Relaxed structures from a DFT study of Ni on Mo's site in Mo (Im-3m)

They can include metastable forms and reference structures, such as a clean host or a free molecule. Learned potentials proposed many of the starting structures, and made any amorphous part.

A periodic cell (Mo215Ni), relaxed in r2SCAN:
216
Lattice="-9.4532 9.4532 9.4532 9.4532 -9.4532 9.4532 9.4532 9.4532 -9.4532" pbc="T T T"
Mo 7.873 7.873 -7.873
Mo 6.3 6.3 -6.3
Mo 9.453 6.306 -6.306
Mo 6.306 9.453 -6.306
Mo 4.727 4.727 -4.727
Mo 7.879 4.73 -4.73
Mo 11.027 4.73 -4.73
Mo 4.73 7.879 -4.73
Mo 7.879 7.879 -4.729
Mo 4.73 11.027 -4.73
Mo 3.154 3.154 -3.154
Mo 6.3 3.15 -3.15
Mo 9.453 3.15 -3.15
Mo 12.606 3.15 -3.15
Mo 3.15 6.3 -3.15
Mo 6.303 6.303 -3.153
Mo 9.453 6.303 -3.153
Mo 3.15 9.453 -3.15
Mo 6.303 9.453 -3.153
Mo 3.15 12.606 -3.15
Mo 1.58 1.58 -1.58
Mo 4.724 1.574 -1.574
Mo 7.876 1.575 -1.575
Mo 11.03 1.575 -1.575
Mo 14.182 1.574 -1.574
Mo 1.574 4.724 -1.574
Mo 4.723 4.723 -1.574
Mo 7.877 4.727 -1.577
Mo 11.03 4.727 -1.577
Mo 1.575 7.876 -1.575
Mo 4.727 7.877 -1.577
Mo 7.878 7.878 -1.577
Mo 1.575 11.03 -1.575
Mo 4.727 11.03 -1.577
Mo 1.574 14.182 -1.574
Ni 0 0 0
Mo 3.091 0 0
Mo 6.283 0 0
Mo 9.453 0 0
Mo 12.623 0 0
Mo 15.815 0 0
Mo 0 3.091 0
Mo 3.148 3.148 0
Mo 6.301 3.15 0
Mo 9.453 3.151 0
Mo 12.606 3.15 0
Mo 0 6.283 0
Mo 3.15 6.301 0
Mo 6.303 6.303 0
Mo 9.453 6.303 0
Mo 0 9.453 0
Mo 3.151 9.453 0
Mo 6.303 9.453 0
Mo 0 12.623 0
Mo 3.15 12.606 0
Mo 0 15.815 0
Mo 1.58 -1.58 1.58
Mo 4.724 -1.574 1.574
Mo 7.876 -1.575 1.575
Mo 11.03 -1.575 1.575
Mo 14.182 -1.574 1.574
Mo -1.58 1.58 1.58
Mo 1.58 1.58 1.58
Mo 4.724 1.574 1.574
Mo 7.876 1.575 1.575
Mo 11.03 1.575 1.575
Mo 14.182 1.574 1.574
Mo -1.574 4.724 1.574
Mo 1.574 4.724 1.574
Mo 4.723 4.723 1.574
Mo 7.877 4.727 1.577
Mo 11.03 4.727 1.577
Mo -1.575 7.876 1.575
Mo 1.575 7.876 1.575
Mo 4.727 7.877 1.577
Mo 7.878 7.878 1.577
Mo -1.575 11.03 1.575
Mo 1.575 11.03 1.575
Mo 4.727 11.03 1.577
Mo -1.574 14.182 1.574
Mo 1.574 14.182 1.574
Mo 0 0 3.091
Mo 3.148 0 3.148
Mo 0 3.148 3.148
Mo 3.154 -3.154 3.154
Mo 6.3 -3.15 3.15
Mo 9.453 -3.15 3.15
Mo 12.606 -3.15 3.15
Mo 6.301 0 3.15
Mo 9.453 0 3.151
Mo 12.606 0 3.15
Mo -3.154 3.154 3.154
Mo 3.154 3.154 3.154
Mo 6.3 3.15 3.15
Mo 9.453 3.15 3.15
Mo 12.606 3.15 3.15
Mo -3.15 6.3 3.15
Mo 0 6.301 3.15
Mo 3.15 6.3 3.15
Mo 6.303 6.303 3.153
Mo 9.453 6.303 3.153
Mo -3.15 9.453 3.15
Mo 0 9.453 3.151
Mo 3.15 9.453 3.15
Mo 6.303 9.453 3.153
Mo -3.15 12.606 3.15
Mo 0 12.606 3.15
Mo 3.15 12.606 3.15
Mo 4.727 -4.727 4.727
Mo 7.879 -4.73 4.73
Mo 11.027 -4.73 4.73
Mo 1.574 -1.574 4.724
Mo 4.723 -1.574 4.723
Mo 7.877 -1.577 4.727
Mo 11.03 -1.577 4.727
Mo -1.574 1.574 4.724
Mo 1.574 1.574 4.724
Mo 4.723 1.574 4.723
Mo 7.877 1.577 4.727
Mo 11.03 1.577 4.727
Mo -4.727 4.727 4.727
Mo -1.574 4.723 4.723
Mo 1.574 4.723 4.723
Mo 4.727 4.727 4.727
Mo 7.879 4.73 4.73
Mo 11.027 4.73 4.73
Mo -4.73 7.879 4.73
Mo -1.577 7.877 4.727
Mo 1.577 7.877 4.727
Mo 4.73 7.879 4.73
Mo 7.879 7.879 4.729
Mo -4.73 11.027 4.73
Mo -1.577 11.03 4.727
Mo 1.577 11.03 4.727
Mo 4.73 11.027 4.73
Mo 6.3 -6.3 6.3
Mo 9.453 -6.306 6.306
Mo 3.15 -3.15 6.3
Mo 6.303 -3.153 6.303
Mo 9.453 -3.153 6.303
Mo 0 0 6.283
Mo 3.15 0 6.301
Mo 6.303 0 6.303
Mo 9.453 0 6.303
Mo -3.15 3.15 6.3
Mo 0 3.15 6.301
Mo 3.15 3.15 6.3
Mo 6.303 3.153 6.303
Mo 9.453 3.153 6.303
Mo -6.3 6.3 6.3
Mo -3.153 6.303 6.303
Mo 0 6.303 6.303
Mo 3.153 6.303 6.303
Mo 6.3 6.3 6.3
Mo 9.453 6.306 6.306
Mo -6.306 9.453 6.306
Mo -3.153 9.453 6.303
Mo 0 9.453 6.303
Mo 3.153 9.453 6.303
Mo 6.306 9.453 6.306
Mo 7.873 -7.873 7.873
Mo 4.73 -4.73 7.879
Mo 7.879 -4.729 7.879
Mo 1.575 -1.575 7.876
Mo 4.727 -1.577 7.877
Mo 7.878 -1.577 7.878
Mo -1.575 1.575 7.876
Mo 1.575 1.575 7.876
Mo 4.727 1.577 7.877
Mo 7.878 1.577 7.878
Mo -4.73 4.73 7.879
Mo -1.577 4.727 7.877
Mo 1.577 4.727 7.877
Mo 4.73 4.73 7.879
Mo 7.879 4.729 7.879
Mo -7.873 7.873 7.873
Mo -4.729 7.879 7.879
Mo -1.577 7.878 7.878
Mo 1.577 7.878 7.878
Mo 4.729 7.879 7.879
Mo 7.873 7.873 7.873
Mo 6.306 -6.306 9.453
Mo 3.15 -3.15 9.453
Mo 6.303 -3.153 9.453
Mo 0 0 9.453
Mo 3.151 0 9.453
Mo 6.303 0 9.453
Mo -3.15 3.15 9.453
Mo 0 3.151 9.453
Mo 3.15 3.15 9.453
Mo 6.303 3.153 9.453
Mo -6.306 6.306 9.453
Mo -3.153 6.303 9.453
Mo 0 6.303 9.453
Mo 3.153 6.303 9.453
Mo 6.306 6.306 9.453
Mo 4.73 -4.73 11.027
Mo 1.575 -1.575 11.03
Mo 4.727 -1.577 11.03
Mo -1.575 1.575 11.03
Mo 1.575 1.575 11.03
Mo 4.727 1.577 11.03
Mo -4.73 4.73 11.027
Mo -1.577 4.727 11.03
Mo 1.577 4.727 11.03
Mo 4.73 4.73 11.027
Mo 3.15 -3.15 12.606
Mo 0 0 12.623
Mo 3.15 0 12.606
Mo -3.15 3.15 12.606
Mo 0 3.15 12.606
Mo 3.15 3.15 12.606
Mo 1.574 -1.574 14.182
Mo -1.574 1.574 14.182
Mo 1.574 1.574 14.182
Mo 0 0 15.815
